Relaxed structures: YSI

In a sheet of YSI, one S atom in 12 was replaced by Cl, Se or Br. All runs used one cell of 36 atoms, in which the atoms and the in-plane lattice relaxed.

A sheet of YSI, relaxed in r2SCAN:
36
Lattice="5.3436 12.5809 0 -10.6872 0 0 0 0 19.685" pbc="T T F"
I -5.344 2.097 6.496
I 0 2.097 6.496
I -5.344 6.29 6.496
I 0 6.29 6.496
I -5.344 10.484 6.496
I 0 10.484 6.496
Y -5.344 0 8.706
Y 0 0 8.706
Y -5.344 4.194 8.706
Y 0 4.194 8.706
Y -5.344 8.387 8.706
Y 0 8.387 8.706
S -8.015 0 9.21
S -2.672 0 9.21
S -8.015 4.194 9.21
S -2.672 4.194 9.21
S -2.672 8.387 9.21
S 2.672 8.387 9.21
S -5.344 2.097 10.475
S 0 2.097 10.475
S -5.344 6.29 10.475
S 0 6.29 10.475
S -5.344 10.484 10.475
S 0 10.484 10.475
Y -8.015 2.097 10.979
Y -2.672 2.097 10.979
Y -2.672 6.29 10.979
Y 2.672 6.29 10.979
Y -2.672 10.484 10.979
Y 2.672 10.484 10.979
I -8.015 0 13.189
I -2.672 0 13.189
I -8.015 4.194 13.189
I -2.672 4.194 13.189
I -2.672 8.387 13.189
I 2.672 8.387 13.189

A sheet of YSI, relaxed in PBEsol:
36
Lattice="5.3038 12.3697 0 -10.6077 0 0 0 0 19.685" pbc="T T F"
I -5.304 2.062 6.535
I 0 2.062 6.535
I -5.304 6.185 6.535
I 0 6.185 6.535
I -5.304 10.308 6.535
I 0 10.308 6.535
Y -5.304 0 8.732
Y 0 0 8.732
Y -5.304 4.123 8.732
Y 0 4.123 8.732
Y -5.304 8.246 8.732
Y 0 8.246 8.732
S -7.956 0 9.193
S -2.652 0 9.193
S -7.956 4.123 9.193
S -2.652 4.123 9.193
S -2.652 8.246 9.193
S 2.652 8.246 9.193
S -5.304 2.062 10.492
S 0 2.062 10.492
S -5.304 6.185 10.492
S 0 6.185 10.492
S -5.304 10.308 10.492
S 0 10.308 10.492
Y -7.956 2.062 10.953
Y -2.652 2.062 10.953
Y -2.652 6.185 10.953
Y 2.652 6.185 10.953
Y -2.652 10.308 10.953
Y 2.652 10.308 10.953
I -7.956 0 13.15
I -2.652 0 13.15
I -7.956 4.123 13.15
I -2.652 4.123 13.15
I -2.652 8.246 13.15
I 2.652 8.246 13.15

Cl substituting for S in a sheet of YSI, 1 in 12, relaxed in r2SCAN:
36
Lattice="5.3729 12.5689 0 -10.7459 0 0 0 0 19.685" pbc="T T F"
I -5.495 2.099 6.53
I 0.122 2.099 6.53
I -5.251 10.469 6.53
I -0.122 10.469 6.53
I -5.373 6.284 6.552
I 0 6.284 6.552
Y -5.284 0 8.727
Y -0.089 0 8.727
Y -5.377 4.18 8.76
Y 0.004 4.18 8.76
Y -5.369 8.389 8.76
Y -0.004 8.389 8.76
S -2.686 0 9.045
Cl -8.059 0 9.059
S -8.059 4.227 9.204
S -2.686 4.186 9.177
S -2.686 8.342 9.204
S 2.686 8.382 9.177
S -5.399 2.043 10.491
S 0.026 2.043 10.491
S -5.373 6.284 10.535
S 0 6.284 10.535
S -5.347 10.526 10.491
S -0.026 10.526 10.491
Y -2.686 2.068 10.921
Y -2.686 6.243 10.947
Y 2.686 6.326 10.947
Y 2.686 10.501 10.921
Y -8.059 2.2 11.005
Y -2.686 10.369 11.005
I -8.059 0 13.112
I -2.686 0 13.153
I -2.686 4.147 13.154
I -8.059 4.22 13.197
I -2.686 8.349 13.197
I 2.686 8.422 13.154

Cl substituting for S in a sheet of YSI, 1 in 12, relaxed in PBEsol:
36
Lattice="5.3365 12.3462 0 -10.6729 0 0 0 0 19.685" pbc="T T F"
I -5.46 2.065 6.575
I 0.124 2.065 6.575
I -5.336 6.173 6.6
I 0 6.173 6.6
I -5.213 10.281 6.575
I -0.124 10.281 6.575
Y -5.253 0 8.758
Y -0.083 0 8.758
Y -5.34 4.106 8.795
Y 0.003 4.106 8.795
Y -5.333 8.241 8.795
Y -0.003 8.241 8.795
Cl -8.005 0 9.037
S -2.668 0 9.016
S -2.668 4.117 9.148
S 2.668 8.23 9.148
S -8.005 4.15 9.175
S -2.668 8.196 9.175
S -5.358 2.006 10.518
S 0.022 2.006 10.518
S -5.315 10.34 10.518
S -0.022 10.34 10.518
S -5.336 6.173 10.563
S 0 6.173 10.563
Y -2.668 2.031 10.888
Y -2.668 6.136 10.917
Y 2.668 6.21 10.917
Y 2.668 10.315 10.888
Y -8.005 2.148 10.965
Y -2.668 10.198 10.965
I -8.005 0 13.075
I -2.668 0 13.11
I -8.005 4.137 13.146
I -2.668 4.073 13.108
I -2.668 8.209 13.146
I 2.668 8.274 13.108

Se substituting for S in a sheet of YSI, 1 in 12, relaxed in r2SCAN:
36
Lattice="5.3686 12.5896 0 -10.7372 0 0 0 0 19.685" pbc="T T F"
I -5.248 2.114 6.495
I -0.121 2.114 6.495
I -5.369 6.295 6.51
I 0 6.295 6.51
I -5.49 10.475 6.495
I 0.121 10.475 6.495
Y -5.293 0 8.687
Y -0.076 0 8.687
Y -5.362 4.196 8.719
Y -0.007 4.196 8.719
Y -5.376 8.394 8.719
Y 0.007 8.394 8.719
Se -8.053 0 9.037
S -8.053 4.204 9.197
S -2.684 4.199 9.229
S -2.684 8.385 9.197
S 2.684 8.391 9.229
S -2.684 0 9.266
S -5.363 2.096 10.477
S -0.005 2.096 10.477
S -5.369 6.295 10.486
S 0 6.295 10.486
S -5.374 10.493 10.477
S 0.005 10.493 10.477
Y -8.053 2.117 10.963
Y -2.684 2.114 11.009
Y -8.053 6.291 10.977
Y -2.684 6.298 10.977
Y -2.684 10.472 10.963
Y 2.684 10.476 11.009
I -8.053 0 13.151
I -2.684 0 13.21
I -8.053 4.192 13.186
I -2.684 4.214 13.207
I -2.684 8.397 13.186
I 2.684 8.375 13.207

Se substituting for S in a sheet of YSI, 1 in 12, relaxed in PBEsol:
36
Lattice="5.3289 12.3776 0 -10.6579 0 0 0 0 19.685" pbc="T T F"
I -5.207 2.078 6.536
I -0.122 2.078 6.536
I -5.451 10.3 6.536
I 0.122 10.3 6.536
I -5.329 6.189 6.55
I 0 6.189 6.55
Y -5.254 0 8.716
Y -0.075 0 8.716
Y -5.322 4.125 8.746
Y -0.007 4.125 8.746
Y -5.336 8.253 8.746
Y 0.007 8.253 8.746
Se -7.993 0 9.007
S -7.993 4.134 9.177
S -2.664 4.126 9.21
S -2.664 8.244 9.177
S 2.664 8.252 9.21
S -2.664 0 9.251
S -5.325 2.06 10.496
S -0.004 2.06 10.496
S -5.329 6.189 10.505
S 0 6.189 10.505
S -5.333 10.318 10.496
S 0.004 10.318 10.496
Y -7.993 2.079 10.933
Y -7.993 6.185 10.949
Y -2.664 6.193 10.949
Y -2.664 10.298 10.933
Y -2.664 2.079 10.985
Y 2.664 10.299 10.985
I -7.993 0 13.111
I -7.993 4.12 13.144
I -2.664 8.258 13.144
I -2.664 0 13.172
I -2.664 4.146 13.168
I 2.664 8.232 13.168

Br substituting for S in a sheet of YSI, 1 in 12, relaxed in r2SCAN:
36
Lattice="5.4052 12.5691 0 -10.8104 0 0 0 0 19.685" pbc="T T F"
I -5.381 2.108 6.538
I -0.024 2.108 6.538
I -5.429 10.461 6.538
I 0.024 10.461 6.538
I -5.405 6.285 6.561
I 0 6.285 6.561
Y -5.261 0 8.744
Y -0.144 0 8.744
Br -8.108 0 8.833
Y -5.401 4.183 8.77
Y -0.004 4.183 8.77
Y -5.409 8.387 8.77
Y 0.004 8.387 8.77
S -2.703 0 9.103
S -8.108 4.228 9.18
S -2.703 4.193 9.189
S -2.703 8.341 9.18
S 2.703 8.376 9.189
S -5.427 2.054 10.503
S 0.021 2.054 10.503
S -5.405 6.285 10.549
S 0 6.285 10.549
S -5.384 10.515 10.503
S -0.021 10.515 10.503
Y -2.703 6.253 10.942
Y 2.703 6.316 10.942
Y -2.703 2.086 10.95
Y -8.108 2.206 10.981
Y -2.703 10.363 10.981
Y 2.703 10.483 10.95
I -8.108 0 13.073
I -2.703 0 13.171
I -8.108 4.209 13.188
I -2.703 4.17 13.169
I -2.703 8.36 13.188
I 2.703 8.399 13.169

Br substituting for S in a sheet of YSI, 1 in 12, relaxed in PBEsol:
36
Lattice="5.3667 12.344 0 -10.7335 0 0 0 0 19.685" pbc="T T F"
I -5.351 2.065 6.589
I -0.016 2.065 6.589
I -5.367 6.172 6.603
I 0 6.172 6.603
I -5.382 10.279 6.589
I 0.016 10.279 6.589
Br -8.05 0 8.807
Y -5.232 0 8.791
Y -0.134 0 8.791
Y -5.363 4.108 8.8
Y -0.004 4.108 8.8
Y -5.371 8.236 8.8
Y 0.004 8.236 8.8
S -2.683 0 9.069
S -8.05 4.148 9.149
S -2.683 8.196 9.149
S -2.683 4.118 9.157
S 2.683 8.226 9.157
S -5.384 2.027 10.535
S 0.018 2.027 10.535
S -5.349 10.317 10.535
S -0.018 10.317 10.535
S -5.367 6.172 10.568
S 0 6.172 10.568
Y -2.683 2.046 10.917
Y -8.05 2.151 10.941
Y -2.683 6.144 10.911
Y 2.683 6.2 10.911
Y -2.683 10.193 10.941
Y 2.683 10.298 10.917
I -8.05 0 13.039
I -2.683 0 13.129
I -8.05 4.127 13.135
I -2.683 4.098 13.122
I -2.683 8.216 13.135
I 2.683 8.246 13.122
